Relaxed surfaces of TaBrI3 (C2/m)

Miller indices refer to the conventional cell with roughly a = 15.3 Å, b = 7.6 Å, c = 9.9 Å, beta = 132.2°. A slab's termination, or an adsorbate's site, needn't be the most stable one. Unless it was free, the lattice is the bulk crystal's, which may come from another functional.

A (100) slab (6 Br, 18 I and 6 Ta atoms), relaxed in r2SCAN:
30
Lattice="7.5684 0 0 0 9.5507 0 0 0 29.1937" pbc="T T F"
Br 0 0.264 7.454
I 3.784 0.251 7.57
I 1.857 6.896 9.125
I 5.711 6.896 9.125
Ta 1.571 0.003 9.478
Ta 5.997 0.003 9.478
I 1.857 2.658 9.82
I 5.711 2.658 9.82
I 3.784 9.306 11.375
Br 0 9.291 11.5
Br 3.784 5.363 12.574
I 0 5.35 12.696
I 1.926 2.447 14.251
I 5.642 2.447 14.251
Ta 2.215 5.105 14.597
Ta 5.354 5.105 14.597
I 1.926 7.764 14.943
I 5.642 7.764 14.943
I 0 4.86 16.497
Br 3.784 4.847 16.62
Br 0 0.92 17.694
I 3.784 0.905 17.818
I 1.857 7.553 19.374
I 5.711 7.553 19.374
Ta 1.571 0.657 19.715
Ta 5.997 0.657 19.715
I 1.857 3.315 20.069
I 5.711 3.315 20.069
I 3.784 0.409 21.624
Br 0 0.396 21.739
